Relaxed structures from a DFT study of an O vacancy holding one H in amorphous In-Ga-Zn oxide (In:Ga:Zn = 3:1:1)

They can include metastable forms and reference structures, such as a clean host or a free molecule. Learned potentials proposed many of the starting structures, and made any amorphous part.

A periodic cell (Ga14HIn42O97Zn14, charge +1), relaxed in r2SCAN:
168
Lattice="13.0672 0 0 0 13.0672 0 0 0 13.0672" pbc="T T T"
O 3.592 5.353 0.113
O 4.07 11.153 0.051
Ga 5.412 1.962 0.186
Ga 12.496 3.803 0.404
Ga 0.012 8.602 0.356
O 0.232 10.371 0.392
O 6.562 9.488 0.479
O 1.201 3.136 0.597
O 6.916 2.833 0.798
O 6.608 6.483 0.887
O 11.974 1.934 0.966
In 2.5 7.14 1.043
O 9.262 1.065 1.18
In 7.949 8.12 1.289
In 4.639 9.53 1.307
Zn 4.148 12.425 1.439
O 2.302 0.217 1.499
O 5.48 0.692 1.496
O 9.193 4.218 1.462
In 9.72 11.254 1.51
In 0.354 12.105 1.538
In 2.798 3.982 1.608
In 7.21 4.715 1.648
O 11.913 4.878 1.836
O 0.524 7.948 1.94
In 7.425 0.868 2.141
O 11.384 12.388 2.122
Ga 10.843 1.115 2.153
O 9.536 9.302 2.207
O 7.928 11.829 2.45
O 2.088 5.707 2.487
O 3.137 8.588 2.537
Ga 10.138 5.194 2.698
H 0.811 2.259 2.813
O 8.688 6.665 2.788
O 4.926 11.093 2.794
O 3.621 2.857 3.119
In 0.102 6.2 3.078
O 6.707 8.74 3.051
Ga 6.746 10.575 3.13
Zn 1.233 9.338 3.179
O 0.986 11.22 3.308
In 2.484 1.144 3.367
O 6.481 4.713 3.529
O 10.972 1.786 3.825
O 11.165 6.483 3.846
In 9.802 8.145 3.972
O 7.608 1.505 4.059
In 6.854 6.782 4.184
In 12.859 2.561 4.308
O 9.561 4.363 4.328
O 0.211 4.617 4.546
O 0.958 7.805 4.488
In 3.083 7.797 4.619
O 3.747 0.306 4.783
Zn 4.436 3.053 4.791
O 4.871 6.879 4.806
Zn 0.395 12.159 4.842
In 7.632 3.561 4.89
O 6.56 11.113 4.938
In 4.386 11.399 4.914
O 1.155 1.067 5.022
O 11.213 9.227 5.061
Zn 7.338 12.979 5.098
O 3.2 9.752 5.305
In 11.146 5.059 5.52
O 8.146 7.98 5.492
O 11.779 12.659 5.593
In 10.316 1.296 5.813
O 9.137 12.607 5.813
O 5.88 2.844 5.947
Zn 12.696 8.2 5.931
In 10.517 10.976 5.888
O 3.271 4.072 6.026
O 6.941 5.467 6.026
O 11.708 3.052 6.114
In 1.367 5.147 6.204
Zn 7.219 9.598 6.175
O 8.467 2.466 6.647
In 4.785 5.76 6.554
O 12.588 6.255 6.589
O 2.702 6.714 6.593
In 2.465 0.488 6.67
O 1.122 11.803 6.651
O 6.681 0.063 6.999
O 3.763 11.858 7.043
O 8.81 10.267 7.136
In 2.416 10.221 7.19
Ga 6.66 1.896 7.288
O 9.899 5.529 7.256
In 7.912 6.596 7.425
O 0.748 8.941 7.432
O 5.923 10.008 7.547
Zn 8.392 12.156 7.609
Zn 9.326 3.786 7.711
In 12.474 12.686 7.71
O 11.254 11.015 7.842
O 11.006 1.165 7.891
O 3.617 1.773 7.926
Zn 12.448 2.646 7.907
Ga 3.228 3.576 7.912
Zn 5.478 11.861 7.91
O 0.804 1.205 8.03
O 1.431 4.046 8.054
O 5.658 7.178 8.088
Zn 1.833 7.393 8.226
O 11.149 8.287 8.171
O 4.607 4.705 8.356
In 11.627 6.246 8.466
Ga 9.592 9.249 8.48
O 3.215 8.803 8.643
Ga 5.102 8.849 8.673
O 8.467 7.867 8.936
In 12.523 9.755 8.855
O 6.34 2.072 9.099
O 11.955 4.078 9.227
O 7.343 5.299 9.175
O 0.541 6.547 9.443
O 8.591 12.784 9.36
Zn 9.849 1.242 9.468
O 9.421 3.151 9.467
Ga 5.484 5.911 9.568
O 0.268 11.825 9.567
O 5.164 12.523 9.691
Zn 1.177 0.551 9.822
In 4.256 1.48 9.884
O 9.759 10.104 10.111
In 0.834 3.989 10.161
In 7.363 3.499 10.346
O 2.938 3.352 10.355
O 10.692 6.153 10.419
O 5.104 9.621 10.428
In 6.972 0.231 10.635
Ga 10.506 4.237 10.601
O 3.908 6.496 10.581
In 8.481 6.59 10.714
O 10.649 0.128 10.873
O 6.498 7.31 10.892
O 12.48 9.267 10.865
O 2.327 10.288 10.896
Ga 9.441 11.758 10.941
O 2.768 0.31 10.971
O 0.478 1.993 10.996
In 3.07 8.379 10.991
In 3.999 11.495 11.104
O 5.593 4.548 11.228
In 12.723 6.793 11.329
O 8.13 1.814 11.417
In 6.943 9.466 11.51
In 0.514 11.056 11.497
O 7.638 11.479 11.495
O 5.407 1.226 11.611
O 8.74 4.649 11.587
Ga 3.824 4.194 11.707
In 10.511 9.133 11.831
O 0.082 4.867 11.95
In 11.873 1.183 12.061
O 11.009 3.21 12.085
O 8.671 8.206 12.206
In 5.292 6.539 12.399
O 1.354 7.721 12.352
O 10.222 11.04 12.605
O 0.375 12.895 12.628
In 1.933 1.424 12.658
O 11.586 7.703 12.883
O 4 8.12 12.948
In 9.042 2.838 12.973
O 3.747 2.742 13.056

A periodic cell (Ga14HIn42O97Zn14, charge +1), relaxed in HSE06:
168
Lattice="13.0672 0 0 0 13.0672 0 0 0 13.0672" pbc="T T T"
O 3.753 2.727 0.002
O 4.09 11.163 0.048
O 3.59 5.342 0.105
Ga 5.43 1.968 0.177
Ga 0.019 8.598 0.327
Ga 12.495 3.791 0.401
O 0.237 10.366 0.379
O 6.549 9.466 0.5
O 1.203 3.122 0.58
O 6.907 2.861 0.803
O 6.604 6.469 0.877
O 11.975 1.928 0.96
In 2.49 7.133 1.036
O 9.256 1.121 1.197
In 7.935 8.103 1.306
In 4.619 9.537 1.294
O 9.18 4.26 1.439
Zn 4.155 12.429 1.446
O 2.301 0.221 1.515
O 5.52 0.672 1.452
In 9.729 11.212 1.531
In 0.346 12.091 1.527
In 2.786 3.974 1.592
In 7.202 4.723 1.666
O 11.912 4.87 1.832
O 0.51 7.931 1.913
In 7.437 0.847 2.138
Ga 10.843 1.114 2.147
O 11.37 12.386 2.086
O 9.53 9.276 2.22
O 2.058 5.692 2.445
O 7.938 11.81 2.442
O 3.127 8.582 2.525
Ga 10.132 5.194 2.696
H 0.816 2.289 2.815
O 8.675 6.661 2.807
O 4.93 11.075 2.789
O 3.613 2.877 3.115
In 0.095 6.191 3.068
O 6.728 8.73 3.072
Zn 1.216 9.325 3.146
Ga 6.746 10.563 3.126
O 0.941 11.207 3.291
In 2.486 1.168 3.368
O 6.495 4.712 3.549
O 11.004 1.753 3.83
O 11.16 6.476 3.841
O 7.61 1.488 4.044
In 9.786 8.133 3.984
In 6.849 6.781 4.215
In 12.864 2.572 4.311
O 9.57 4.351 4.321
O 0.964 7.799 4.466
O 0.213 4.623 4.561
In 3.082 7.815 4.611
O 3.711 0.265 4.758
Zn 4.458 3.152 4.77
O 4.855 6.881 4.808
Zn 0.408 12.17 4.836
In 7.648 3.542 4.881
O 6.554 11.11 4.93
In 4.393 11.393 4.905
O 1.158 1.083 5.015
O 11.186 9.219 5.071
Zn 7.361 12.97 5.107
O 3.218 9.753 5.309
In 11.148 5.058 5.513
O 8.147 7.973 5.502
O 11.786 12.633 5.604
In 10.344 1.263 5.808
O 9.157 12.591 5.822
O 5.9 2.827 5.918
Zn 12.704 8.198 5.913
In 10.528 10.96 5.921
O 3.275 4.109 6.027
O 6.917 5.481 6.041
O 11.696 3.052 6.109
In 1.36 5.163 6.218
Zn 7.225 9.601 6.193
O 8.485 2.455 6.624
In 4.766 5.816 6.582
O 12.575 6.256 6.587
O 2.681 6.734 6.588
O 1.145 11.82 6.641
In 2.476 0.49 6.654
O 6.7 0.065 7.006
O 3.771 11.864 7.03
In 2.421 10.236 7.174
O 8.822 10.263 7.157
Ga 6.676 1.9 7.273
O 9.908 5.503 7.253
In 7.92 6.552 7.442
O 0.739 8.979 7.416
O 5.938 10.018 7.576
Zn 8.403 12.156 7.623
Zn 9.402 3.73 7.696
In 12.499 12.679 7.705
O 11.019 1.15 7.887
O 3.6 1.783 7.927
Zn 12.455 2.635 7.897
Ga 3.232 3.589 7.896
O 11.276 11.026 7.857
Zn 5.474 11.875 7.914
O 0.813 1.2 8.024
O 1.441 4.064 8.061
O 5.642 7.196 8.109
Zn 1.823 7.437 8.222
O 11.139 8.292 8.192
O 4.585 4.733 8.356
In 11.62 6.254 8.464
Ga 9.573 9.229 8.5
O 3.209 8.848 8.637
Ga 5.095 8.867 8.689
O 8.479 7.825 8.933
In 12.516 9.745 8.856
O 6.343 2.091 9.076
O 11.97 4.067 9.228
O 7.32 5.307 9.193
O 0.5 6.619 9.427
O 8.584 12.786 9.381
Zn 9.866 1.22 9.475
O 9.431 3.136 9.467
Ga 5.472 5.921 9.577
O 0.29 11.83 9.564
O 5.163 12.534 9.706
Zn 1.187 0.543 9.823
In 4.26 1.484 9.872
O 9.725 10.095 10.122
In 0.832 3.936 10.167
In 7.362 3.502 10.332
O 2.932 3.348 10.373
O 10.695 6.136 10.409
O 5.105 9.629 10.447
In 6.972 0.244 10.645
Ga 10.506 4.229 10.597
O 3.92 6.546 10.579
In 8.472 6.589 10.73
O 10.628 0.122 10.917
O 6.506 7.324 10.92
O 12.463 9.323 10.865
O 2.341 10.295 10.931
O 2.783 0.322 10.98
O 0.471 1.969 11.002
In 3.083 8.399 11.011
Ga 9.419 11.748 10.961
In 4.003 11.503 11.109
O 5.58 4.56 11.221
In 12.729 6.759 11.322
O 8.109 1.838 11.426
In 6.936 9.465 11.542
In 0.52 11.061 11.489
O 7.612 11.482 11.493
O 5.419 1.279 11.584
O 8.741 4.649 11.564
Ga 3.833 4.163 11.724
In 10.504 9.131 11.825
O 0.088 4.844 11.931
In 11.873 1.178 12.069
O 11.002 3.205 12.087
O 8.673 8.203 12.219
O 1.355 7.71 12.338
In 5.284 6.535 12.398
O 10.177 11.01 12.623
O 0.378 12.889 12.632
In 1.934 1.407 12.664
O 11.601 7.703 12.837
In 9.028 2.863 12.97
O 3.992 8.108 12.964

A periodic cell (Ga14HIn42O97Zn14, charge -1), relaxed in r2SCAN:
168
Lattice="13.0672 0 0 0 13.0672 0 0 0 13.0672" pbc="T T T"
O 3.556 5.367 0.011
O 4.323 11.08 0.018
O 3.645 2.638 0.103
Ga 5.34 2.024 0.226
Ga 0.074 8.637 0.317
O 6.677 9.458 0.471
O 0.282 10.406 0.471
O 6.911 2.843 0.751
O 1.105 2.969 0.819
O 6.628 6.435 0.912
In 2.558 7.132 1.045
O 11.595 1.876 1.064
O 9.154 0.927 1.19
In 7.987 8.052 1.278
In 4.754 9.452 1.313
O 2.465 0.078 1.434
Zn 4.236 12.355 1.407
O 5.453 0.724 1.524
In 2.82 3.953 1.53
O 9.23 4.157 1.52
In 9.579 11.182 1.477
In 7.255 4.661 1.651
In 0.26 12.121 1.694
Ga 12.637 3.243 1.791
O 0.54 7.945 1.915
O 11.872 4.952 1.965
In 7.36 0.842 2.162
O 9.524 9.234 2.204
O 11.208 12.201 2.236
Ga 10.652 0.894 2.317
O 2.061 5.662 2.412
O 3.189 8.57 2.523
O 7.869 11.79 2.503
H 0.386 0.571 2.75
Ga 10.125 5.205 2.775
O 8.693 6.647 2.815
O 4.922 11.056 2.818
O 6.65 8.711 3.018
In 0.116 6.239 3.129
O 3.389 2.834 3.185
Zn 1.214 9.32 3.156
Ga 6.716 10.54 3.19
In 2.361 1.04 3.278
O 0.988 11.148 3.434
O 6.485 4.709 3.515
O 10.734 1.664 3.933
O 11.156 6.551 3.942
In 9.812 8.178 4.007
O 7.53 1.504 4.075
In 6.863 6.777 4.152
In 12.737 2.573 4.298
O 9.547 4.393 4.388
O 1 7.803 4.484
O 0.192 4.701 4.633
In 3.127 7.88 4.636
O 3.706 0.381 4.752
Zn 4.319 2.908 4.813
O 4.891 6.901 4.772
In 7.607 3.555 4.887
In 4.374 11.49 4.912
Zn 0.375 12.232 4.873
O 1.146 1.213 5.037
O 6.542 11.132 4.974
O 11.21 9.282 5.085
Zn 7.342 12.99 5.131
O 3.289 9.8 5.371
O 8.12 8.053 5.48
In 11.159 5.087 5.58
O 11.791 12.69 5.716
In 10.235 1.322 5.93
O 5.826 2.856 5.933
Zn 12.7 8.227 5.894
O 9.119 12.604 5.873
O 3.318 4.115 6.04
O 6.983 5.51 6.006
In 10.556 11.006 5.99
O 11.639 3.047 6.121
In 1.422 5.212 6.185
Zn 7.221 9.671 6.213
In 4.824 5.749 6.49
O 12.613 6.326 6.635
O 2.77 6.781 6.579
In 2.454 0.628 6.669
O 8.396 2.547 6.691
O 1.162 11.965 6.692
O 6.684 0.111 7.027
O 3.793 11.973 7.035
O 8.813 10.314 7.178
In 2.441 10.361 7.205
Ga 6.614 1.947 7.306
O 9.891 5.613 7.261
O 0.786 9.081 7.293
In 7.941 6.739 7.358
O 5.945 10.07 7.595
Zn 8.384 12.21 7.671
Zn 8.938 4.032 7.803
In 12.484 12.691 7.826
Zn 12.219 2.624 7.915
Zn 5.478 11.925 7.945
O 10.934 1.106 7.987
O 3.635 1.815 7.953
Ga 3.305 3.643 7.961
O 1.548 4.25 8.05
O 11.313 10.967 7.96
O 0.75 1.353 8.137
O 5.699 7.214 8.087
Zn 1.875 7.523 8.133
O 11.099 8.327 8.148
O 4.74 4.735 8.295
In 11.616 6.32 8.471
Ga 9.607 9.327 8.525
O 3.232 8.916 8.664
Ga 5.119 8.877 8.673
O 8.477 7.915 8.95
In 12.618 9.593 8.891
O 7.518 5.271 9.041
O 6.354 2.134 9.125
O 11.994 4.113 9.208
O 0.384 7.227 9.345
O 9.402 3.182 9.42
O 8.602 12.773 9.434
Ga 5.616 5.885 9.522
Zn 9.81 1.283 9.627
O 0.414 11.847 9.566
O 5.218 12.578 9.728
Zn 1.3 0.51 9.829
In 0.862 3.613 9.93
In 4.32 1.616 9.963
O 3.079 3.41 10.181
O 9.628 10.069 10.198
In 7.36 3.516 10.443
O 5.138 9.618 10.441
O 10.814 6.127 10.455
O 3.8 6.518 10.473
Ga 10.476 4.227 10.556
In 7.005 0.235 10.721
In 8.525 6.592 10.673
O 6.507 7.287 10.858
O 12.447 9.492 10.936
O 10.705 0.103 10.951
O 2.857 0.335 11.003
In 3.151 8.479 11.037
O 2.355 10.366 11.012
Ga 9.479 11.751 11.017
O 0.591 1.905 11.068
O 5.633 4.672 11.06
In 4.053 11.547 11.123
Ga 3.12 4.935 11.278
In 12.973 6.68 11.287
O 8.234 1.818 11.414
O 1.217 5.067 11.357
In 7.004 9.465 11.501
O 8.759 4.695 11.593
In 0.508 11.164 11.562
O 7.667 11.503 11.602
O 5.481 1.29 11.655
In 10.558 9.06 11.827
O 10.978 3.119 11.907
In 11.923 1.272 12.116
O 8.722 8.129 12.208
In 5.375 6.379 12.379
O 1.454 7.795 12.354
O 10.233 10.95 12.637
O 0.328 12.938 12.745
In 2.001 1.341 12.762
O 11.755 7.609 12.761
O 4.129 8.042 12.933
In 9.185 2.77 13.027

A periodic cell (Ga14HIn42O97Zn14, charge -1), relaxed in HSE06:
168
Lattice="13.0672 0 0 0 13.0672 0 0 0 13.0672" pbc="T T T"
O 4.313 11.086 0.009
O 3.655 2.615 0.13
Ga 5.359 2.029 0.211
Ga 0.074 8.634 0.311
O 6.653 9.436 0.5
O 0.256 10.405 0.458
O 6.893 2.885 0.751
O 1.115 2.982 0.793
O 6.637 6.424 0.9
In 2.549 7.122 1.038
O 11.641 1.858 1.065
O 9.156 0.999 1.209
In 7.975 8.04 1.299
In 4.72 9.464 1.296
O 2.478 0.101 1.444
Zn 4.245 12.364 1.406
O 5.515 0.69 1.46
In 2.818 3.946 1.515
O 9.22 4.193 1.498
In 9.613 11.135 1.512
In 7.252 4.671 1.676
In 0.26 12.123 1.683
Ga 12.666 3.228 1.804
O 0.528 7.925 1.902
O 11.874 4.935 1.982
In 7.38 0.815 2.167
O 9.528 9.2 2.219
O 11.205 12.212 2.208
Ga 10.665 0.909 2.307
O 2.051 5.651 2.383
O 3.184 8.555 2.511
O 7.889 11.767 2.491
H 0.392 0.551 2.762
Ga 10.126 5.194 2.777
O 8.682 6.639 2.837
O 4.933 11.033 2.804
In 0.115 6.221 3.126
O 6.696 8.699 3.053
Zn 1.195 9.304 3.142
O 3.402 2.845 3.176
Ga 6.724 10.527 3.179
In 2.377 1.055 3.282
O 0.949 11.127 3.411
O 6.496 4.71 3.537
O 10.754 1.638 3.939
O 11.152 6.539 3.947
In 9.803 8.154 4.023
O 7.521 1.488 4.066
In 6.863 6.775 4.186
In 12.756 2.577 4.294
O 9.55 4.381 4.388
O 1.003 7.794 4.472
In 3.121 7.879 4.626
O 3.681 0.314 4.727
O 0.203 4.719 4.653
Zn 4.338 3.02 4.792
O 4.883 6.912 4.784
In 7.617 3.538 4.885
In 4.38 11.461 4.9
Zn 0.386 12.245 4.854
O 1.166 1.22 5.032
O 6.539 11.125 4.962
O 11.183 9.272 5.096
Zn 7.359 12.983 5.147
O 3.289 9.79 5.36
O 8.127 8.04 5.506
In 11.166 5.075 5.574
O 11.799 12.666 5.716
In 10.27 1.296 5.923
O 5.84 2.844 5.913
Zn 12.701 8.222 5.889
O 9.138 12.595 5.884
O 3.327 4.161 6.044
O 6.96 5.525 6.024
In 10.566 10.995 6.009
O 11.649 3.041 6.108
In 1.414 5.227 6.206
Zn 7.229 9.677 6.225
In 4.809 5.803 6.522
O 12.596 6.323 6.643
O 2.747 6.798 6.579
In 2.472 0.612 6.652
O 8.402 2.54 6.677
O 1.18 11.966 6.676
O 6.697 0.112 7.038
O 3.797 11.958 7.02
O 8.825 10.316 7.196
In 2.438 10.36 7.182
Ga 6.621 1.949 7.296
O 9.896 5.597 7.254
O 0.773 9.101 7.3
In 7.951 6.714 7.368
O 5.96 10.075 7.618
Zn 8.398 12.215 7.684
Zn 8.967 4.005 7.801
In 12.511 12.684 7.811
O 3.618 1.82 7.947
Zn 12.242 2.613 7.901
Ga 3.304 3.648 7.947
Zn 5.47 11.934 7.948
O 10.952 1.093 7.976
O 1.542 4.227 8.039
O 11.34 10.977 7.952
O 0.757 1.333 8.126
O 5.687 7.229 8.11
Zn 1.87 7.557 8.141
O 11.087 8.328 8.165
O 4.711 4.766 8.3
In 11.604 6.323 8.471
Ga 9.588 9.31 8.539
O 3.23 8.949 8.652
Ga 5.111 8.893 8.684
In 12.596 9.594 8.889
O 7.509 5.277 9.045
O 8.48 7.89 8.954
O 6.338 2.159 9.103
O 12 4.092 9.211
O 0.368 7.224 9.338
O 9.401 3.169 9.425
Ga 5.617 5.893 9.527
O 8.593 12.784 9.452
Zn 9.829 1.269 9.622
O 0.411 11.859 9.577
O 5.21 12.583 9.738
Zn 1.288 0.521 9.84
In 0.863 3.623 9.934
In 4.315 1.629 9.952
O 3.073 3.423 10.186
O 9.656 10.079 10.193
In 7.354 3.522 10.427
O 10.822 6.111 10.445
O 3.794 6.542 10.482
O 5.126 9.616 10.458
Ga 10.475 4.219 10.557
In 6.996 0.241 10.727
In 8.512 6.596 10.688
O 6.505 7.298 10.881
O 12.442 9.506 10.926
O 10.677 0.109 10.994
O 2.86 0.353 11.003
O 2.363 10.366 11.028
Ga 9.46 11.748 11.028
O 0.581 1.92 11.071
O 5.642 4.692 11.053
In 3.167 8.493 11.061
In 4.039 11.564 11.122
Ga 3.108 4.959 11.265
O 1.21 5.09 11.334
In 12.973 6.696 11.273
O 8.188 1.839 11.426
In 6.976 9.46 11.539
O 5.478 1.319 11.628
O 8.757 4.703 11.567
In 0.513 11.159 11.555
O 7.639 11.486 11.571
In 10.553 9.069 11.823
O 10.943 3.097 11.908
In 11.925 1.274 12.122
O 8.717 8.14 12.211
In 5.375 6.371 12.384
O 1.456 7.798 12.355
O 11.759 7.624 12.729
O 10.179 10.927 12.652
O 0.344 12.934 12.734
In 2.003 1.345 12.765
O 4.125 8.028 12.944
In 9.151 2.795 13.019
O 3.554 5.362 13.065

A periodic cell (Ga14In42O98Zn14), relaxed in r2SCAN:
168
Lattice="13.0672 0 0 0 13.0672 0 0 0 13.0672" pbc="T T T"
O 4.237 11.131 0.017
O 3.618 2.597 0.117
Ga 5.32 2.002 0.249
Ga 0.057 8.611 0.27
O 6.629 9.445 0.462
O 0.234 10.379 0.458
O 1.034 3.119 0.723
O 6.886 2.858 0.761
Ga 12.319 3.541 0.767
O 6.607 6.433 0.904
In 2.54 7.122 1.007
O 11.804 1.782 1.059
O 9.231 1.058 1.246
In 7.973 8.057 1.264
In 4.689 9.481 1.255
Zn 4.171 12.385 1.442
O 2.4 0.149 1.478
O 5.512 0.659 1.488
In 2.8 3.968 1.488
O 9.175 4.2 1.506
In 9.688 11.157 1.491
In 7.182 4.669 1.7
In 0.338 12.174 1.711
O 0.517 7.825 1.828
O 11.823 4.874 1.894
O 9.59 9.191 2.141
In 7.408 0.823 2.171
O 11.264 12.261 2.228
Ga 10.762 0.969 2.337
O 2.097 5.658 2.433
O 3.158 8.556 2.48
O 7.933 11.781 2.453
Ga 10.075 5.201 2.768
O 8.672 6.641 2.816
O 4.938 11.026 2.775
O 3.608 2.87 3.048
O 6.765 8.723 3.033
In 0.109 6.124 3.068
Zn 1.122 9.217 3.071
Ga 6.745 10.55 3.129
O 0.411 0.667 3.33
In 2.46 1.172 3.363
O 0.911 11.02 3.352
O 6.413 4.714 3.561
O 10.86 1.852 3.905
O 11.16 6.481 3.871
In 9.824 8.16 3.972
O 7.638 1.497 4.083
In 6.866 6.806 4.171
O 9.497 4.388 4.378
O 0.942 7.714 4.409
O 0.139 4.47 4.484
In 12.837 2.325 4.557
In 3.075 7.863 4.585
O 3.698 0.233 4.711
Zn 4.394 3.137 4.723
Zn 0.312 12.18 4.73
O 4.922 7.052 4.816
In 7.586 3.572 4.924
O 6.557 11.125 4.929
In 4.384 11.386 4.884
O 11.216 9.286 5.026
Zn 7.313 12.985 5.124
O 1.683 2.041 5.305
O 3.221 9.775 5.352
In 11.144 5.011 5.532
O 8.167 8.039 5.49
O 11.799 12.781 5.663
Zn 12.692 8.19 5.837
O 9.125 12.604 5.818
In 10.168 1.354 5.879
O 5.835 2.791 5.901
In 10.584 11.031 5.936
O 3.434 4.243 5.991
O 6.964 5.525 6.011
In 1.42 5.066 6.061
O 11.594 3.025 6.198
Zn 7.248 9.671 6.18
In 4.811 5.884 6.525
O 12.629 6.227 6.528
O 2.687 6.752 6.478
O 1.176 12.109 6.55
In 2.575 0.667 6.616
O 8.403 2.567 6.728
O 6.699 0.099 7.026
O 8.843 10.325 7.142
O 3.796 11.953 7.052
O 9.911 5.574 7.237
O 0.756 9.119 7.212
In 2.382 10.416 7.162
Ga 6.613 1.936 7.309
In 7.981 6.718 7.341
O 5.965 10.073 7.564
Zn 8.406 12.205 7.64
In 12.515 12.734 7.775
O 10.857 1.048 7.946
Ga 3.366 3.666 7.871
Zn 8.973 4.015 7.885
O 11.374 10.994 7.869
O 3.681 1.845 7.966
Zn 12.057 2.606 8.022
O 1.617 4.268 7.994
Zn 1.85 7.532 8.016
O 11.1 8.312 8.041
Zn 5.484 11.921 7.953
O 5.703 7.224 8.106
O 0.662 1.43 8.261
O 4.785 4.743 8.283
In 11.629 6.3 8.397
Ga 9.606 9.297 8.473
O 3.207 8.91 8.601
Ga 5.093 8.899 8.628
In 12.596 9.591 8.838
O 8.482 7.905 8.935
O 7.583 5.251 9.049
O 6.396 2.124 9.129
O 0.368 7.239 9.234
O 12.02 4.127 9.264
O 8.578 12.75 9.422
O 9.525 3.176 9.502
Ga 5.628 5.878 9.53
O 0.416 11.822 9.532
Zn 9.773 1.249 9.584
O 5.204 12.596 9.733
In 0.908 3.525 9.835
Zn 1.271 0.486 9.865
In 4.318 1.655 9.983
O 9.718 10.068 10.132
O 3.067 3.418 10.217
In 7.385 3.503 10.445
O 10.803 6.159 10.406
O 5.11 9.615 10.408
O 3.804 6.5 10.463
Ga 10.561 4.267 10.644
In 6.992 0.224 10.717
In 8.538 6.582 10.666
O 10.674 0.087 10.912
O 6.514 7.271 10.853
O 12.461 9.431 10.887
O 2.849 0.368 11.008
In 3.153 8.473 10.982
O 2.353 10.357 10.97
Ga 9.45 11.712 10.977
O 0.521 1.898 11.112
O 5.703 4.67 11.056
In 4.022 11.563 11.107
In 12.973 6.738 11.182
Ga 3.018 4.972 11.251
O 1.132 5.054 11.277
O 8.289 1.797 11.412
In 6.957 9.431 11.491
In 0.508 11.108 11.546
O 5.531 1.37 11.639
O 8.827 4.659 11.616
O 7.645 11.458 11.551
In 10.556 9.055 11.804
In 11.879 1.143 12.112
O 11.191 3.323 12.184
O 8.71 8.137 12.186
O 1.453 7.788 12.293
In 5.356 6.36 12.365
O 10.226 10.954 12.603
O 11.742 7.578 12.705
O 0.347 12.887 12.738
In 1.95 1.368 12.763
O 4.113 8.037 12.893
In 9.071 2.818 13.038
O 3.511 5.364 13.04
